Relaxed point defects in InAlO3 (R3c)

Each is one defect in a periodic cell, named by the atoms that it adds and removes. Nearby atoms may have rearranged, and its site needn't be the most stable one. Unless it was free, the lattice is the bulk crystal's, which may come from another functional.

N in place of one O atom (Al16In16NO47, charge -1), loosely relaxed in r2SCAN:
80
Lattice="-5.1413 -8.905 0 -10.2826 0 0 -5.1413 -2.9683 -8.8887" pbc="T T T"
Al -12.856 -7.418 -8.86
Al -7.711 -7.419 -8.857
Al -10.282 -2.971 -8.857
Al -5.144 -2.954 -8.825
O -15.977 -10.347 -7.9
N -10.783 -10.33 -7.859
O -13.921 -8.643 -7.899
O -16.393 -7.719 -7.904
O -11.294 -7.667 -7.859
O -13.392 -5.89 -7.897
O -8.248 -5.885 -7.901
O -11.33 -4.201 -7.895
O -6.206 -4.227 -7.9
O -13.795 -3.291 -7.9
O -8.705 -3.277 -7.887
O -8.713 -8.595 -7.838
In -18.022 -10.382 -7.351
In -12.796 -10.39 -7.404
In -15.42 -5.943 -7.366
In -10.274 -5.934 -7.358
Al -15.411 -8.912 -6.649
Al -10.3 -8.928 -6.622
Al -12.847 -4.451 -6.644
Al -7.712 -4.45 -6.638
O -14.35 -10.138 -5.695
O -16.991 -9.21 -5.664
O -14.887 -7.374 -5.681
O -9.76 -7.374 -5.658
O -11.803 -5.667 -5.66
O -6.662 -5.692 -5.677
O -9.308 -4.758 -5.671
O -14.451 -4.744 -5.683
O -12.311 -2.925 -5.67
O -9.187 -10.11 -5.609
O -11.864 -9.19 -5.593
O -7.194 -2.95 -5.638
In -7.717 -7.435 -5.153
In -5.146 -2.942 -5.18
In -12.854 -7.417 -5.144
In -10.272 -2.961 -5.149
Al -10.284 -5.936 -4.412
Al -5.146 -5.931 -4.42
Al -7.707 -1.483 -4.422
Al -2.563 -1.486 -4.4
O -6.199 -7.16 -3.46
O -13.826 -6.241 -3.47
O -8.693 -6.235 -3.454
O -10.819 -4.403 -3.451
O -5.673 -4.401 -3.469
O -13.39 -8.868 -3.449
O -8.24 -8.852 -3.444
O -11.334 -7.157 -3.437
O -8.773 -2.707 -3.447
O -3.619 -2.722 -3.439
O -11.255 -1.786 -3.45
O -6.115 -1.798 -3.446
In -15.42 -8.897 -2.901
In -10.28 -8.915 -2.929
In -12.862 -4.465 -2.911
In -7.705 -4.448 -2.924
Al -12.847 -7.429 -2.198
Al -7.708 -7.414 -2.195
Al -10.287 -2.967 -2.191
Al -5.14 -2.99 -2.196
O -6.657 -8.664 -1.261
O -14.413 -7.746 -1.257
O -7.193 -5.869 -1.251
O -11.781 -8.659 -1.24
O -9.303 -7.727 -1.23
O -12.315 -5.896 -1.231
O -9.238 -4.192 -1.23
O -4.11 -4.239 -1.218
O -11.89 -3.275 -1.236
O -6.743 -3.264 -1.238
O -9.755 -1.451 -1.215
O -4.604 -1.454 -1.232
In -10.279 -5.943 -0.692
In -7.715 -1.48 -0.7
In -2.572 -1.476 -0.69
In -5.164 -5.996 -0.599

N in place of one O atom (Al16In16NO47, charge +1, atomic moments summing to 1.5 μB), loosely relaxed in r2SCAN:
80
Lattice="-5.1413 -8.905 0 -10.2826 0 0 -5.1413 -2.9683 -8.8887" pbc="T T T"
Al -12.851 -7.426 -8.853
Al -7.704 -7.415 -8.872
Al -10.28 -2.964 -8.857
N -10.76 -10.432 -7.854
O -15.951 -10.341 -7.887
O -8.809 -8.681 -7.909
O -13.916 -8.639 -7.882
O -11.247 -7.752 -7.902
O -16.418 -7.727 -7.885
O -13.38 -5.899 -7.891
O -8.246 -5.9 -7.891
O -11.33 -4.192 -7.888
O -6.187 -4.207 -7.906
O -13.818 -3.283 -7.912
O -8.679 -3.269 -7.89
In -17.986 -10.402 -7.365
In -15.417 -5.947 -7.352
In -10.283 -5.931 -7.36
In -12.936 -10.374 -7.295
Al -15.448 -8.899 -6.627
Al -10.3 -8.838 -6.585
Al -12.85 -4.458 -6.637
Al -7.708 -4.458 -6.635
O -9.269 -10.134 -5.702
O -17.041 -9.207 -5.674
O -11.895 -9.189 -5.665
O -14.903 -7.378 -5.658
O -9.739 -7.352 -5.659
O -11.791 -5.678 -5.671
O -6.653 -5.668 -5.663
O -14.442 -4.759 -5.671
O -9.298 -4.75 -5.671
O -12.331 -2.919 -5.674
O -7.165 -2.905 -5.688
O -14.387 -10.123 -5.65
In -12.867 -7.398 -5.123
In -7.705 -7.41 -5.126
In -10.291 -2.976 -5.14
In -5.135 -2.985 -5.114
Al -10.278 -5.931 -4.404
Al -5.144 -5.932 -4.408
Al -7.714 -1.475 -4.389
Al -2.566 -1.484 -4.412
O -8.249 -8.863 -3.452
O -8.761 -2.718 -3.457
O -3.628 -2.704 -3.455
O -11.26 -1.788 -3.453
O -13.385 -8.851 -3.44
O -11.339 -7.157 -3.442
O -6.199 -7.158 -3.437
O -13.837 -6.229 -3.437
O -8.685 -6.239 -3.435
O -10.811 -4.405 -3.45
O -5.674 -4.41 -3.434
O -6.121 -1.781 -3.442
In -15.425 -8.908 -2.957
In -10.281 -8.897 -2.909
In -7.712 -4.455 -2.912
In -12.843 -4.443 -2.929
Al -12.848 -7.419 -2.187
Al -7.712 -7.429 -2.185
Al -10.273 -2.98 -2.2
Al -5.138 -2.954 -2.193
O -9.714 -1.456 -1.261
O -6.642 -8.655 -1.22
O -11.795 -8.643 -1.221
O -14.459 -7.719 -1.236
O -9.298 -7.724 -1.217
O -12.326 -5.888 -1.22
O -7.158 -5.921 -1.193
O -9.215 -4.21 -1.228
O -4.061 -4.166 -1.234
O -11.864 -3.27 -1.229
O -6.72 -3.29 -1.222
O -4.608 -1.434 -1.222
In -5.106 -5.886 -0.791
In -10.288 -5.94 -0.696
In -7.679 -1.501 -0.699
In -2.574 -1.491 -0.7
Al -10.238 -0.097 -0.052
